Relaxed structures from a DFT study of these cases:
- rutile TiO2 with 1 Ca for Ti and 1 O vacancy in 12 formula units; lowest arrangement found, stress-free
- anatase TiO2 with 1 Ca for Ti and 1 O vacancy in 12 formula units; lowest arrangement found, stress-free
- α-PbO2-type TiO2 with 1 Ca for Ti and 1 O vacancy in 12 formula units; lowest arrangement found, stress-free

They can include metastable forms, forms that only their symmetry keeps from distorting, and reference structures, such as a clean host or a free molecule. Many lattices were held, and may come from another functional. Learned potentials proposed many of the starting structures, and made any amorphous part.

A crystal, started in the rutile structure (CaTi11O23), loosely relaxed in PBEsol with the lattice free:
{"group": "Pmm2", "cell": {"a": 6.412, "b": 9.097, "c": 6.603}, "sites": [["Ca", "1b", 0, 0.5, 0.5285], ["O", "1b", 0, 0.5, 0.8657], ["O", "1d", 0.5, 0.5, 0.3055], ["O", "1d", 0.5, 0.5, 0.6902], ["O", "2e", 0.1971, 0, 0.4883], ["O", "2e", 0.3037, 0, 0.9981], ["O", "2g", 0, 0.1605, 0.7913], ["O", "2g", 0, 0.1649, 0.1766], ["O", "2h", 0.5, 0.1614, 0.2986], ["O", "2h", 0.5, 0.1642, 0.6956], ["O", "4i", 0.2065, 0.3087, 0.4865], ["O", "4i", 0.3014, 0.3347, 0.0064], ["Ti", "1a", 0, 0, 0.9993], ["Ti", "1c", 0.5, 0, 0.5202], ["Ti", "1d", 0.5, 0.5, 0.027], ["Ti", "2g", 0, 0.1644, 0.476], ["Ti", "2g", 0, 0.3093, 0.9669], ["Ti", "2h", 0.5, 0.1656, 0.0256], ["Ti", "2h", 0.5, 0.3301, 0.5173]]}

A crystal, started in the rutile structure (1 Ca, 23 O and 11 Ti atoms), loosely relaxed in PBEsol with the lattice free:
35
Lattice="4.641 4.642 0.0035 4.5419 -4.5429 -0.0008 -0.0026 -0.0042 -9.1105" pbc="T T T"
O 3.223 -1.332 -9.109
O 1.489 1.472 -9.061
O 8.248 1.017 -7.81
Ti 2.494 2.478 -7.804
O 5.569 3.695 -7.807
Ti 2.386 -2.165 -7.696
O 5.489 -0.863 -7.577
O 3.687 0.938 -7.56
O 3.159 -1.396 -6.085
Ti 4.61 0.122 -6.081
O 2.944 2.942 -6.054
Ca 4.527 4.521 -6.057
O 5.987 1.437 -6.021
O 3.658 0.908 -4.559
Ti 6.896 2.345 -4.596
O 5.46 -0.897 -4.549
O 3.629 -3.582 -4.314
Ti 7.014 -2.068 -4.321
O 0.973 -0.921 -4.315
O 3.2 -1.356 -2.995
Ti 4.51 -0.092 -3.047
Ti 0.079 0.069 -2.999
O 5.982 1.431 -2.992
O 1.486 1.471 -3.041
O 3.273 3.259 -2.933
Ti 6.808 2.257 -1.58
O 3.71 -3.595 -1.511
O 5.47 -0.867 -1.507
O 0.961 -0.841 -1.51
O 3.689 0.917 -1.506
Ti 2.318 2.207 -1.504
O 3.275 3.259 -0.1
Ti 4.654 0.008 -0.026
Ti 0.077 0.069 -0.011
O 5.993 1.439 -0.046

A crystal, started in the rutile structure (1 Ca, 23 O and 11 Ti atoms), relaxed in PBEsol with the lattice free:
35
Lattice="4.6649 4.6674 0.0318 4.5812 -4.5836 -0.0031 -0.0276 -0.0337 -8.8742" pbc="T T T"
O 1.427 1.373 -8.86
Ti 4.652 -4.474 -8.797
O 6.081 1.447 -8.81
O 3.388 3.332 -8.574
Ti 2.348 2.289 -7.584
Ti 2.356 -2.25 -7.437
O 3.727 -3.686 -7.323
O 0.947 -0.903 -7.333
O 5.537 -0.895 -7.335
O 3.743 0.896 -7.336
Ti 4.673 0.033 -5.955
O 1.382 1.326 -5.989
O 3.228 -1.409 -5.851
O 6.078 1.446 -5.854
O 3.259 3.199 -5.877
Ti 4.588 4.492 -5.836
Ti 2.217 2.161 -4.727
Ti 6.97 2.301 -4.452
O 5.612 -0.886 -4.394
O 3.751 0.972 -4.392
O 3.722 -3.754 -4.347
O 0.889 -0.916 -4.344
O 1.609 1.554 -3.011
O 3.229 -1.41 -2.921
Ti 4.572 -0.065 -2.936
Ti 0.374 0.32 -2.94
O 6.086 1.45 -2.923
Ca 2.925 2.87 -1.71
O 5.535 -0.809 -1.46
O 3.826 0.898 -1.462
O 8.345 0.853 -1.502
Ti 6.884 2.308 -1.492
O 5.483 3.709 -1.507
Ti 4.659 0.024 -0.076
O 3.242 -1.393 -0.005

A crystal, started in the rutile structure (CaTi11O23), relaxed in r2SCAN+rVV10 with the lattice free:
{"group": "Pm", "cell": {"a": 6.587, "b": 6.472, "c": 8.899, "beta": 90.47}, "sites": [["Ca", "1a", 0.6237, 0, 0.1975], ["O", "1a", 0.2944, 0, 0.6757], ["O", "1a", 0.3062, 0, 0.0008], ["O", "1a", 0.3405, 0, 0.3419], ["O", "1a", 0.6964, 0, 0.6667], ["O", "1a", 0.7256, 0, 0.9706], ["O", "1b", 0.1961, 0.5, 0.0019], ["O", "1b", 0.1968, 0.5, 0.332], ["O", "1b", 0.1994, 0.5, 0.6602], ["O", "1b", 0.8093, 0.5, 0.3318], ["O", "1b", 0.8112, 0.5, 0.9964], ["O", "1b", 0.8118, 0.5, 0.6634], ["O", "2c", 0.0104, 0.1966, 0.8263], ["O", "2c", 0.5019, 0.3046, 0.8292], ["O", "2c", 0.5059, 0.3136, 0.1668], ["O", "2c", 0.5113, 0.2969, 0.4978], ["O", "2c", 0.9867, 0.1885, 0.1731], ["O", "2c", 0.9985, 0.1905, 0.4898], ["Ti", "1a", 0.0262, 0, 0.9913], ["Ti", "1a", 0.0761, 0, 0.3314], ["Ti", "1a", 0.4732, 0, 0.5349], ["Ti", "1a", 0.5031, 0, 0.8574], ["Ti", "1a", 0.9772, 0, 0.6618], ["Ti", "1b", 0.0211, 0.5, 0.8308], ["Ti", "1b", 0.4854, 0.5, 0.3309], ["Ti", "1b", 0.5028, 0.5, 0.0093], ["Ti", "1b", 0.5122, 0.5, 0.6718], ["Ti", "1b", 0.9861, 0.5, 0.1648], ["Ti", "1b", 0.9957, 0.5, 0.4983]]}

A crystal, started in the rutile structure (CaTi11O23), relaxed in LDA with the lattice free:
{"group": "Pm", "cell": {"a": 6.527, "b": 6.42, "c": 8.803, "beta": 90.53}, "sites": [["Ca", "1a", 0.6231, 0, 0.1951], ["O", "1a", 0.294, 0, 0.6768], ["O", "1a", 0.3078, 0, 0.0029], ["O", "1a", 0.3422, 0, 0.3403], ["O", "1a", 0.6966, 0, 0.6667], ["O", "1a", 0.7276, 0, 0.969], ["O", "1b", 0.1967, 0.5, 0.0028], ["O", "1b", 0.1969, 0.5, 0.3305], ["O", "1b", 0.2001, 0.5, 0.6597], ["O", "1b", 0.8082, 0.5, 0.3324], ["O", "1b", 0.8108, 0.5, 0.6634], ["O", "1b", 0.8112, 0.5, 0.9948], ["O", "2c", 0.0113, 0.1968, 0.8263], ["O", "2c", 0.5014, 0.3042, 0.8291], ["O", "2c", 0.507, 0.3129, 0.1663], ["O", "2c", 0.5106, 0.2968, 0.4978], ["O", "2c", 0.9849, 0.1886, 0.1732], ["O", "2c", 0, 0.191, 0.4896], ["Ti", "1a", 0.0258, 0, 0.992], ["Ti", "1a", 0.076, 0, 0.3314], ["Ti", "1a", 0.4736, 0, 0.5345], ["Ti", "1a", 0.5017, 0, 0.8568], ["Ti", "1a", 0.9788, 0, 0.6615], ["Ti", "1b", 0.0147, 0.5, 0.8344], ["Ti", "1b", 0.4892, 0.5, 0.33], ["Ti", "1b", 0.5008, 0.5, 0.0076], ["Ti", "1b", 0.5081, 0.5, 0.6705], ["Ti", "1b", 0.988, 0.5, 0.168], ["Ti", "1b", 0.9978, 0.5, 0.5014]]}

A crystal, started in the columbite structure (1 Ca, 23 O and 11 Ti atoms), loosely relaxed in PBEsol with the lattice free:
35
Lattice="4.5391 0.0327 -4.9296 4.5592 5.4751 -0.018 4.5982 -5.5236 5.0209" pbc="T T T"
Ti 4.636 0.952 -3.674
O 5.617 -0.58 -2.977
O 5.887 2.163 -2.849
O 10.259 2.161 -2.735
O 3.484 0.67 -2.141
O 7.876 -2.075 -2.001
O 8.071 0.76 -1.951
Ti 9.033 -0.835 -1.26
Ca 4.376 -1.241 -1.23
Ti 6.631 1.687 -1.104
Ti 11.432 1.807 -1.098
O 5.981 3.425 -0.539
O 10.291 -2.097 -0.44
O 1.066 0.661 -0.438
O 5.548 0.602 -0.283
O 10.208 0.604 -0.318
O 5.981 -2.224 -0.197
O 7.919 2.113 0.343
O 3.302 2.151 0.444
O 7.989 -3.451 0.483
O 12.688 -0.712 0.452
O 8.109 -0.632 0.461
O 3.454 -0.572 0.681
Ti 11.244 -1.794 1.003
Ti 2.277 -1.793 1.306
Ti 6.881 -1.801 1.319
Ti 4.478 0.959 1.289
Ti 9.118 0.966 1.258
O 5.84 -3.431 2.149
O 10.229 -0.701 2.104
O 5.628 -0.648 2.147
O 8.156 0.609 2.897
O 7.951 -2.14 2.977
Ti 6.896 -3.78 3.692
Ti 9.158 -0.943 3.723

A crystal, started in the columbite structure (1 Ca, 23 O and 11 Ti atoms), loosely relaxed in PBEsol with the lattice free:
35
Lattice="4.635 -0.0202 -5 4.5706 5.5094 -0.037 4.5803 -5.5505 4.927" pbc="T T T"
Ti 4.762 1.001 -3.96
Ti 6.981 3.752 -3.685
O 5.936 2.116 -3.032
O 5.162 -0.314 -2.708
O 8.078 0.515 -2.256
O 7.963 3.384 -2.141
O 8.045 -2.261 -1.902
Ti 9.099 -0.896 -1.417
Ti 11.542 1.661 -1.376
Ti 6.874 1.805 -1.281
Ti 4.685 -1.1 -1.117
O 5.755 3.298 -0.673
O 10.238 0.574 -0.469
O 5.92 -2.226 -0.403
O 10.412 -2.133 -0.446
O 1.133 0.602 -0.429
O 5.733 0.63 -0.405
O 3.609 -0.461 0.147
O 12.763 -0.729 0.232
O 8.007 2.028 0.232
O 3.362 2.146 0.338
O 7.909 -3.531 0.436
O 8.161 -0.726 0.369
Ti 9.184 0.904 1.098
Ti 4.58 0.967 1.116
Ti 6.93 -1.855 1.179
Ca 2.17 -1.63 1.31
O 5.615 -0.785 2.016
O 10.294 -0.691 2.009
O 5.863 -3.524 2.085
O 5.764 1.975 2.14
O 7.941 -2.254 2.816
O 8.13 0.568 2.776
Ti 9.182 -1.035 3.609
Ti 6.684 -3.41 3.782

A crystal, started in the columbite structure (1 Ca, 23 O and 11 Ti atoms), loosely relaxed in PBEsol with the lattice free:
35
Lattice="4.5381 -0.0474 -4.9203 4.5633 5.4937 0.0764 4.609 -5.4631 4.933" pbc="T T T"
Ti 6.786 3.654 -3.676
Ti 4.462 0.869 -3.605
O 5.57 -0.626 -3.05
O 5.692 2.022 -2.856
O 10.338 2.082 -2.653
O 7.709 3.244 -2.17
O 3.413 0.653 -2.084
O 7.724 -2.112 -1.901
O 8.095 0.608 -1.949
Ti 6.863 1.781 -1.264
Ti 9.108 -0.988 -1.2
Ti 11.57 1.619 -1.243
Ca 4.638 -1.196 -1.117
O 10.337 -2.135 -0.415
O 10.196 0.636 -0.356
O 5.834 3.406 -0.324
O 5.667 0.713 -0.247
O 7.778 -3.356 0.385
O 8.095 -0.67 0.448
O 12.616 -0.649 0.396
O 3.299 2.075 0.389
O 8.037 2.2 0.374
O 3.486 -0.57 0.67
Ti 4.584 0.951 1.237
Ti 9.213 1 1.202
Ti 2.26 -1.757 1.267
Ti 7.067 -1.803 1.507
O 5.823 -3.331 2.002
O 5.645 -0.681 2.102
O 10.188 -0.645 2.113
O 8.141 0.598 2.82
O 7.99 -2.092 2.976
Ti 6.875 -3.703 3.776
Ti 9.306 -0.882 3.821
O 5.575 -4.789 4.474

A crystal, started in the columbite structure (1 Ca, 23 O and 11 Ti atoms), relaxed in PBEsol with the lattice free:
35
Lattice="4.562 -0.0399 -4.9035 4.5652 5.4882 0.0476 4.6992 -5.5564 4.9854" pbc="T T T"
Ti 6.889 3.637 -3.507
O 5.704 -0.757 -2.73
O 6.026 2.124 -2.651
O 7.948 -2.206 -2.014
O 8.173 0.535 -1.978
O 3.427 0.64 -1.978
O 8.007 3.375 -1.934
Ti 4.423 -0.649 -1.345
Ti 11.499 1.534 -1.337
Ti 9.174 -1.086 -1.12
Ti 6.949 1.736 -1.143
O 1.144 0.499 -0.559
O 5.694 0.537 -0.309
O 10.244 0.51 -0.337
O 5.891 3.311 -0.26
O 10.375 -2.322 -0.203
O 7.351 -3.109 0.209
O 12.769 -0.877 0.413
O 3.354 2.008 0.44
O 3.644 -0.734 0.462
O 8.189 -0.694 0.499
O 8.072 2.03 0.512
Ca 9.108 -4.277 1.126
Ti 2.328 -1.792 1.323
Ti 4.552 0.888 1.273
Ti 9.277 0.887 1.279
Ti 7.037 -1.796 1.51
O 10.331 -0.772 2.13
O 5.851 2.047 2.126
O 5.884 -3.433 2.189
O 5.686 -0.71 2.19
O 8.113 -2.253 2.882
O 8.243 0.499 2.951
Ti 6.864 -3.712 3.836
Ti 9.389 -1.089 3.908

A crystal, started in the columbite structure (1 Ca, 23 O and 11 Ti atoms), loosely relaxed in r2SCAN+rVV10 with the lattice free:
35
Lattice="4.5597 -0.038 -4.9126 4.5669 5.4918 0.0492 4.6875 -5.5473 4.9879" pbc="T T T"
Ti 6.888 3.641 -3.522
O 5.702 -0.741 -2.745
O 6.022 2.134 -2.647
O 7.939 -2.198 -2.025
O 8.166 0.54 -1.986
O 3.425 0.631 -1.98
O 8.013 3.377 -1.946
Ti 4.425 -0.658 -1.35
Ti 11.484 1.541 -1.339
Ti 9.157 -1.079 -1.122
Ti 6.947 1.74 -1.145
O 1.149 0.494 -0.55
O 5.697 0.532 -0.31
O 10.239 0.512 -0.339
O 5.885 3.313 -0.26
O 10.355 -2.32 -0.204
O 7.331 -3.093 0.201
O 12.749 -0.854 0.405
O 3.356 2.018 0.439
O 3.642 -0.725 0.459
O 8.177 -0.677 0.497
O 8.075 2.046 0.509
Ca 9.094 -4.26 1.127
Ti 2.323 -1.784 1.32
Ti 4.55 0.892 1.271
Ti 9.276 0.9 1.282
Ti 7.026 -1.781 1.507
O 10.325 -0.756 2.131
O 5.846 2.057 2.13
O 5.872 -3.421 2.195
O 5.685 -0.697 2.199
O 8.102 -2.248 2.879
O 8.234 0.51 2.95
Ti 6.854 -3.716 3.836
Ti 9.374 -1.076 3.908

A crystal, started in the columbite structure (1 Ca, 23 O and 11 Ti atoms), loosely relaxed in LDA with the lattice free:
35
Lattice="4.528 -0.0411 -4.8683 4.5312 5.4281 0.049 4.6546 -5.4857 4.9387" pbc="T T T"
Ti 6.843 3.595 -3.486
O 5.655 -0.734 -2.726
O 5.974 2.104 -2.632
O 7.877 -2.188 -2.003
O 8.105 0.523 -1.966
O 3.397 0.632 -1.971
O 7.949 3.328 -1.918
Ti 4.399 -0.644 -1.342
Ti 11.41 1.521 -1.333
Ti 9.091 -1.068 -1.113
Ti 6.898 1.72 -1.132
O 1.142 0.49 -0.556
O 5.652 0.521 -0.305
O 10.156 0.513 -0.34
O 5.842 3.266 -0.262
O 10.29 -2.286 -0.201
O 7.297 -3.077 0.205
O 12.661 -0.848 0.398
O 3.325 1.997 0.437
O 3.615 -0.725 0.452
O 8.117 -0.677 0.49
O 7.993 2.017 0.512
Ca 9.04 -4.227 1.105
Ti 2.308 -1.772 1.298
Ti 4.524 0.873 1.266
Ti 9.209 0.881 1.271
Ti 6.971 -1.772 1.493
O 10.241 -0.744 2.102
O 5.796 2.034 2.107
O 5.827 -3.373 2.165
O 5.635 -0.683 2.171
O 8.046 -2.226 2.853
O 8.178 0.489 2.922
Ti 6.817 -3.657 3.805
Ti 9.308 -1.065 3.86
